Relaxed crystal structures

P2NBr7 (C2), relaxed in r2SCAN+D4:
{"group": "C2", "cell": {"a": 9.348, "b": 8.402, "c": 8.21, "beta": 95.42}, "sites": [["N", "2a", 0, 0.05, 0], ["P", "4c", 0.1123, 0.0108, 0.1465], ["Br", "4c", 0.1172, 0.2114, 0.3139], ["Br", "4c", 0.0695, 0.7963, 0.2853], ["Br", "4c", 0.3216, 0.9787, 0.053], ["Br", "2b", 0, 0.5098, 0.5]]}

PBr4 (R-3m), relaxed in r2SCAN+D4:
{"group": "R-3m", "cell": {"a": 7.994, "c": 20.417}, "sites": [["P", "6c", 0, 0, 0.1944], ["Br", "6c", 0, 0, 0.0608], ["Br", "18h", 0.1444, 0.8556, 0.2416]]}

PBr4 (Cm), relaxed in r2SCAN+D4:
{"group": "Cm", "cell": {"a": 14.163, "b": 7.904, "c": 6.372, "beta": 102.5}, "sites": [["P", "2a", 0, 0, 0], ["P", "2a", 0.3768, 0, 0.2823], ["Br", "2a", 0.0361, 0, 0.3489], ["Br", "2a", 0.322, 0, 0.9252], ["Br", "2a", 0.6374, 0, 0.6311], ["Br", "2a", 0.8435, 0, 0.8795], ["Br", "4b", 0.0612, 0.2237, 0.8746], ["Br", "4b", 0.2948, 0.2182, 0.3805]]}

(P3N3Br6)(Br2) (P1), relaxed in r2SCAN+D4:
{"group": "P1", "cell": {"a": 9.005, "b": 7.997, "c": 6.427, "alpha": 66.44, "beta": 82.66, "gamma": 95.27}, "sites": [["N", "1a", 0.15, 0.915, 0.98], ["N", "1a", -0.0007, 0.1728, 0.0512], ["N", "1a", 0.843, 0.8693, 0.0412], ["P", "1a", 0.1559, 0.1078, 1.0019], ["P", "1a", -0.0065, 0.7866, 0.0149], ["P", "1a", 0.8413, 0.0537, 0.0777], ["Br", "1a", 0.2873, 0.0994, 0.2656], ["Br", "1a", 0.2933, 0.3226, 0.6869], ["Br", "1a", -0.0204, 0.5235, 0.3139], ["Br", "1a", 0.0014, 0.699, 0.7353], ["Br", "1a", 0.7054, -0.0063, 0.4126], ["Br", "1a", 0.7091, 0.2258, 0.8377], ["Br", "1a", 0.3853, 0.7402, 0.9803], ["Br", "1a", 0.5696, 0.5531, 0.9838]]}

(P3N3Br6)(Br2) (P1), relaxed in r2SCAN:
{"group": "P1", "cell": {"a": 9.371, "b": 8.061, "c": 6.756, "alpha": 67.8, "beta": 79.7, "gamma": 94.49}, "sites": [["N", "1a", 0.1463, 0.9171, 0.9805], ["N", "1a", 1.0037, 0.1848, 0.031], ["N", "1a", 0.8483, 0.875, 0.0569], ["P", "1a", 0.1541, 0.1131, -0.0109], ["P", "1a", 0.9934, 0.7915, 0.0241], ["P", "1a", 0.8493, 0.0651, 0.0758], ["Br", "1a", 0.2742, 0.1167, 0.2355], ["Br", "1a", 0.2957, 0.3103, 0.6832], ["Br", "1a", 0.9781, 0.5385, 0.3103], ["Br", "1a", 0.0005, 0.7002, 0.7588], ["Br", "1a", 0.7202, 1.0251, 0.3975], ["Br", "1a", 0.7219, 0.2246, 0.8522], ["Br", "1a", 0.3783, 0.7507, 0.9562], ["Br", "1a", 0.5676, 0.5809, 0.9443]]}

(P4N4Br8)(BrCl)2 (P-1), relaxed in r2SCAN+D4:
{"group": "P-1", "cell": {"a": 13.209, "b": 9.011, "c": 6.34, "alpha": 94.66, "beta": 63.05, "gamma": 61.76}, "sites": [["N", "2i", 0.191, 0.9208, 0.9787], ["N", "2i", 0.9502, 0.201, 0.0737], ["P", "2i", 0.0796, 0.1357, 1.0841], ["P", "2i", 0.8076, 0.2285, 0.1806], ["Br", "2i", 0.0262, 0.2452, 0.4669], ["Br", "2i", 0.7084, 0.2543, 0.5792], ["Br", "2i", 0.1808, 0.2534, -0.1357], ["Br", "2i", 0.6716, 0.4836, 0.1743], ["Br", "2i", 0.4317, 0.8254, 0.8643], ["Cl", "2i", 0.638, 0.7408, 0.769]]}

(P4N4Br8)(Br2)2 (P-1), relaxed in r2SCAN+D4:
{"group": "P-1", "cell": {"a": 13.41, "b": 9.084, "c": 6.393, "alpha": 94.81, "beta": 62.66, "gamma": 61.94}, "sites": [["N", "2i", 0.186, 0.9225, 0.9828], ["N", "2i", 0.9473, 0.203, 0.0858], ["P", "2i", 0.0754, 0.1352, 0.094], ["P", "2i", 0.8084, 0.2266, 0.1829], ["Br", "2i", 0.0219, 0.2397, 0.4777], ["Br", "2i", 0.7052, 0.2516, 0.5797], ["Br", "2i", 0.1744, 0.2564, 0.8844], ["Br", "2i", 0.675, 0.479, 0.1758], ["Br", "2i", 0.4328, 0.8227, 0.8606], ["Br", "2i", 0.6477, 0.7354, 0.7617]]}
